Relaxed crystal structures

ZrTaCN (P4/mmm), relaxed in r2SCAN:
{"group": "P4/mmm", "cell": {"a": 3.223, "c": 4.491}, "sites": [["Zr", "1a", 0, 0, 0], ["C", "1c", 0.5, 0.5, 0], ["Ta", "1d", 0.5, 0.5, 0.5], ["N", "1b", 0, 0, 0.5]]}

ZrP (R3m), relaxed in r2SCAN:
{"group": "R3m", "cell": {"a": 3.679, "c": 19.16}, "sites": [["Zr", "3a", 0, 0, 0.4143], ["Zr", "3a", 0, 0, 0.5923], ["P", "3a", 0, 0, 0.0027], ["P", "3a", 0, 0, 0.1711]]}

ZrTaCN (R3m), relaxed in r2SCAN:
{"group": "R3m", "cell": {"a": 3.156, "c": 16.471}, "sites": [["Ta", "3a", 0, 0, 0.4132], ["Zr", "3a", 0, 0, 0.5887], ["N", "3a", 0, 0, -0.0004], ["C", "3a", 0, 0, 0.1631]]}

ScZrON (P4/mmm), relaxed in r2SCAN:
{"group": "P4/mmm", "cell": {"a": 3.2, "c": 4.528}, "sites": [["Zr", "1a", 0, 0, 0], ["N", "1c", 0.5, 0.5, 0], ["Sc", "1d", 0.5, 0.5, 0.5], ["O", "1b", 0, 0, 0.5]]}
